Relaxed surfaces of InSnPt (F-43m)

Miller indices refer to the conventional cell with roughly a = 6.4 Å. A slab's termination, or an adsorbate's site, needn't be the most stable one. Unless it was free, the lattice is the bulk crystal's, which may come from another functional.

A (111) slab (2 In, 2 Pt and 2 Sn atoms), relaxed in RPBE with the first 3 atoms held:
6
Lattice="4.638 0 0 -2.319 4.0166 0 0 0 20.0203" pbc="T T F"
Sn 0 2.678 5.938
Pt 2.319 1.339 6.867
In 0 0 7.813
Sn 2.319 1.339 9.685
Pt 0 0 10.601
In 0 2.678 11.631

A (111) slab with C added as an adsorbate (1 C, 6 In, 6 Pt and 6 Sn atoms), relaxed in RPBE with the first 9 atoms held:
19
Lattice="0 8.0332 0 -6.957 4.0166 0 0 0 20.0203" pbc="T T F"
In -4.638 2.678 5.855
In 0 2.678 5.855
In -2.319 6.694 5.855
Pt 0 0 6.867
Pt -2.319 4.017 6.867
Pt -4.638 8.033 6.867
Sn -2.319 1.339 7.813
Sn -4.638 5.355 7.813
Sn 0 5.355 7.813
In -6.864 3.963 9.701
In -2.295 4.049 9.714
In -4.653 7.996 9.714
Pt -2.508 1.448 10.561
Pt -4.578 5.374 10.61
Pt -6.943 9.311 10.61
Sn -4.713 2.721 11.63
C -1.13 0.652 11.71
Sn -6.776 6.532 11.905
Sn -2.088 6.618 11.905

A (111) slab with C added as an adsorbate (1 C, 6 In, 6 Pt and 6 Sn atoms), relaxed in RPBE with the first 9 atoms held:
19
Lattice="0 8.0332 0 -6.957 4.0166 0 0 0 20.0203" pbc="T T F"
Sn -4.638 2.678 5.938
Sn 0 2.678 5.938
Sn -2.319 6.694 5.938
Pt -2.319 1.339 6.867
Pt -4.638 5.355 6.867
Pt 0 5.355 6.867
In 0 0 7.813
In -2.319 4.017 7.813
In -4.638 8.033 7.813
Sn 0 5.094 9.707
Sn -4.551 5.391 9.671
Sn -2.406 9.407 9.671
Pt 0 0.546 10.554
Pt -2.397 3.951 10.661
Pt -4.56 7.968 10.661
C 0 6.782 11.245
In -2.328 6.587 11.771
In -4.628 10.604 11.771
In 0 2.976 12.025

A (111) slab with C added as an adsorbate (1 C, 6 In, 6 Pt and 6 Sn atoms), relaxed in RPBE with the first 9 atoms held:
19
Lattice="0 8.0332 0 -6.957 4.0166 0 0 0 20.0203" pbc="T T F"
In -4.638 2.678 5.855
In 0 2.678 5.855
In -2.319 6.694 5.855
Pt 0 0 6.867
Pt -2.319 4.017 6.867
Pt -4.638 8.033 6.867
Sn -2.319 1.339 7.813
Sn -4.638 5.355 7.813
Sn 0 5.355 7.813
In -2.319 4.019 9.624
In -4.582 7.898 9.741
In -0.056 7.898 9.741
Pt -4.71 5.24 10.63
Pt -6.885 9.256 10.63
Pt -2.319 1.425 10.652
C -2.319 7.656 11.196
Sn -6.94 6.658 11.582
Sn -4.655 10.675 11.582
Sn -2.319 5.762 12.167

A (111) slab (6 In, 6 Pt and 6 Sn atoms), relaxed in RPBE with the first 9 atoms held:
18
Lattice="0 8.0332 0 -6.957 4.0166 0 0 0 20.0203" pbc="T T F"
Sn -4.638 2.678 5.938
Sn 0 2.678 5.938
Sn -2.319 6.694 5.938
Pt -2.319 1.339 6.867
Pt -4.638 5.355 6.867
Pt 0 5.355 6.867
In 0 0 7.813
In -2.319 4.017 7.813
In -4.638 8.033 7.813
Sn -2.319 1.344 9.709
Sn -4.638 5.361 9.709
Sn 0 5.36 9.708
Pt 0 0.007 10.612
Pt -2.319 4.022 10.613
Pt -4.638 8.039 10.613
In -4.639 2.683 11.602
In 0 2.685 11.606
In -2.318 6.7 11.602

A (111) slab with CH3 added as an adsorbate (1 C, 3 H, 6 In, 6 Pt and 6 Sn atoms), relaxed in RPBE with the first 9 atoms held:
22
Lattice="0 8.0332 0 -6.957 4.0166 0 0 0 20.0203" pbc="T T F"
In -4.638 2.678 5.855
In 0 2.678 5.855
In -2.319 6.694 5.855
Pt 0 0 6.867
Pt -2.319 4.017 6.867
Pt -4.638 8.033 6.867
Sn -2.319 1.339 7.813
Sn -4.638 5.355 7.813
Sn 0 5.355 7.813
In -2.326 4.017 9.728
In -4.638 8.033 9.727
In -0.003 8.027 9.728
Pt -4.638 5.351 10.593
Pt -0.004 5.358 10.593
Pt -2.328 9.367 10.59
Sn -0.005 2.675 11.516
Sn -2.324 6.692 11.535
Sn -4.643 10.708 11.535
C -0.017 2.668 13.735
H -0.019 1.627 14.082
H -0.919 3.186 14.082
H -6.076 7.203 14.092

A (111) slab with CH3 added as an adsorbate (1 C, 3 H, 6 In, 6 Pt and 6 Sn atoms), relaxed in RPBE with the first 9 atoms held:
22
Lattice="0 8.0332 0 -6.957 4.0166 0 0 0 20.0203" pbc="T T F"
Sn -4.638 2.678 5.938
Sn 0 2.678 5.938
Sn -2.319 6.694 5.938
Pt -2.319 1.339 6.867
Pt -4.638 5.355 6.867
Pt 0 5.355 6.867
In 0 0 7.813
In -2.319 4.017 7.813
In -4.638 8.033 7.813
Sn -2.295 1.353 9.744
Sn 0 5.328 9.744
Sn -4.662 5.369 9.744
Pt 0 0.003 10.591
Pt -2.316 4.015 10.591
Pt -4.64 8.031 10.591
In -4.638 2.678 11.595
In -2.319 6.694 11.594
In 0 2.678 11.734
C 0 2.678 13.956
H -0.916 2.191 14.312
H -6.077 6.144 14.312
H -6.92 7.731 14.312
